Relaxed structures: R-3m KLaO2(10-14) on Fm-3m CaO(100)

2 cells of KLaO2(10-14) on 5 of CaO(100), with [20-2-1] along [01-3]; the film is strained by +2.3% and +1.0% in the plane and −1.0% along its normal. The learned potential PET-MAD placed the film on the substrate, for up to three pairs of terminations. DFT then relaxed up to 6 Å on each side of the interface, with the rest of the substrate held and the rest of the film rigid, and the same atoms of each slab alone.

The interface (40 Ca, 14 K, 14 La and 68 O atoms), relaxed in r2SCAN+rVV10:
136
Lattice="3.3892 6.7783 0 -6.7783 3.3892 0 0 0 50.4" pbc="T T F"
Ca -1.694 1.692 7.597
O -3.39 3.386 7.628
O -0.001 3.386 7.628
Ca -5.083 5.081 7.597
Ca -1.694 5.081 7.597
Ca 1.696 5.081 7.597
O -3.39 6.775 7.628
O -0.001 6.775 7.628
O 3.389 6.775 7.628
Ca -1.694 8.47 7.597
O -1.695 1.694 9.973
Ca -6.778 3.388 9.963
Ca -3.389 3.388 9.963
Ca 0.001 3.388 9.963
O -5.085 5.084 9.973
O -1.695 5.084 9.973
O 1.694 5.084 9.973
Ca -3.389 6.777 9.963
Ca 0.001 6.777 9.963
O -1.695 8.473 9.973
O 0 0 12.354
Ca -1.695 1.695 12.354
O -3.389 3.389 12.354
O 0 3.389 12.354
Ca -5.084 5.084 12.354
Ca -1.695 5.084 12.354
Ca 1.695 5.084 12.354
O -3.389 6.778 12.354
O 0 6.778 12.354
Ca -1.695 8.473 12.354
Ca 0 0 14.751
O -1.695 1.695 14.751
Ca -3.389 3.389 14.751
Ca 0 3.389 14.751
O -5.084 5.084 14.751
O -1.695 5.084 14.751
O 1.695 5.084 14.751
Ca -3.389 6.778 14.751
Ca 0 6.778 14.751
O -1.695 8.473 14.751
O 0 0 17.147
Ca -1.695 1.695 17.147
O -3.389 3.389 17.147
O 0 3.389 17.147
Ca -5.084 5.084 17.147
Ca -1.695 5.084 17.147
Ca 1.695 5.084 17.147
O -3.389 6.778 17.147
O 0 6.778 17.147
Ca -1.695 8.473 17.147
Ca 0 0 19.544
O -1.695 1.695 19.544
Ca -3.389 3.389 19.544
Ca 0 3.389 19.544
O -5.084 5.084 19.544
O -1.695 5.084 19.544
O 1.695 5.084 19.544
Ca -3.389 6.778 19.544
Ca 0 6.778 19.544
O -1.695 8.473 19.544
O -3.374 3.399 21.943
O 0.008 3.361 21.936
Ca -5.107 5.069 21.944
Ca -1.66 5.058 21.923
Ca 1.669 5.062 21.933
O -3.392 6.763 21.919
O 0.012 6.805 21.937
O 3.351 6.784 21.947
Ca -1.697 8.504 21.92
Ca -1.685 1.723 21.952
O -1.62 5.147 24.224
Ca -3.347 6.748 24.181
Ca -0.054 6.827 24.239
O -1.765 8.492 24.217
Ca -3.353 3.49 24.339
O -5.083 5.006 24.315
O 1.701 5.032 24.272
Ca 3.293 6.706 24.306
O -1.754 1.715 24.446
Ca 0.106 3.348 24.514
O 0.335 2.793 26.935
O -3.001 4.214 26.897
La -1.952 2.053 27.077
K -0.596 5.452 27.117
K -3.839 7.459 27.117
La -5.272 3.996 27.151
O 2.582 6.675 27.244
O -0.935 8.293 27.364
O -2.035 1.905 29.504
O -5.421 3.705 29.476
K 0.571 3.083 29.704
K -2.768 4.728 29.707
La 2.315 6.45 29.688
La -1.071 8.14 29.669
O -0.083 5.862 29.863
O -3.498 7.576 29.856
O 2.204 6.224 32.107
O -1.186 7.918 32.107
K -1.899 2.264 32.296
K -5.288 3.958 32.296
La -0.202 5.652 32.296
La -3.591 7.347 32.296
O 0.781 3.384 32.483
O -2.609 5.079 32.483
O -0.316 5.42 34.716
O -3.706 7.115 34.716
La 0.667 3.154 34.905
La -2.722 4.848 34.905
K 2.359 6.544 34.905
K -1.03 8.238 34.905
O -1.74 2.58 35.092
O -5.129 4.275 35.092
O 0.553 2.922 37.325
O -2.837 4.616 37.325
La -1.853 2.35 37.514
La -5.242 4.044 37.514
K -0.161 5.74 37.514
K -3.55 7.434 37.514
O 2.519 6.86 37.701
O -0.87 8.555 37.701
O -1.956 2.151 39.93
O -5.345 3.846 39.93
K 0.711 3.254 40.091
K -2.678 4.948 40.091
La 2.424 6.677 40.15
La -0.965 8.371 40.15
O 0.01 6.076 40.342
O -3.38 7.77 40.342
O 2.313 6.452 42.486
O -1.076 8.146 42.486
O 0.929 3.681 42.719
O -2.46 5.376 42.719
La -0.127 5.806 42.654
La -3.516 7.501 42.654
K -1.777 2.508 42.799
K -5.166 4.202 42.799

The strained slab of R-3m KLaO2(10-14) alone (14 K, 14 La and 28 O atoms), relaxed in r2SCAN+rVV10:
56
Lattice="3.3892 6.7783 0 -6.7783 3.3892 0 0 0 30.24" pbc="T T F"
K -0.271 5.507 7.248
K -3.66 7.201 7.248
O 0.41 2.644 7.313
O -2.979 4.339 7.313
La -1.93 2.207 7.384
La -5.32 3.901 7.384
O 2.421 6.662 7.526
O -0.968 8.357 7.526
O -2.06 1.944 9.684
O -5.449 3.639 9.684
K 0.615 3.057 9.946
K -2.777 4.75 9.947
La 2.296 6.417 9.882
La -1.094 8.111 9.882
O -0.096 5.869 10.084
O -3.486 7.564 10.084
O 2.203 6.229 12.332
O -1.186 7.923 12.332
K -1.9 2.269 12.52
K -5.289 3.963 12.52
La -0.202 5.657 12.52
La -3.591 7.352 12.52
O 0.78 3.389 12.708
O -2.609 5.083 12.708
O -0.317 5.425 14.941
O -3.706 7.12 14.941
La 0.667 3.159 15.129
La -2.722 4.853 15.129
K 2.358 6.549 15.129
K -1.031 8.243 15.129
O -1.74 2.585 15.317
O -5.13 4.28 15.317
O 0.552 2.927 17.55
O -2.837 4.621 17.55
La -1.853 2.355 17.738
La -5.243 4.049 17.738
K -0.162 5.745 17.738
K -3.551 7.439 17.738
O 2.518 6.865 17.926
O -0.871 8.56 17.926
O -1.957 2.156 20.154
O -5.346 3.851 20.154
K 0.711 3.259 20.316
K -2.679 4.953 20.316
La 2.424 6.682 20.375
La -0.966 8.376 20.375
O 0.009 6.081 20.567
O -3.38 7.775 20.567
O 2.312 6.457 22.711
O -1.077 8.152 22.711
O 0.928 3.687 22.944
O -2.461 5.381 22.944
La -0.128 5.811 22.879
La -3.517 7.506 22.879
K -1.777 2.513 23.023
K -5.167 4.208 23.023
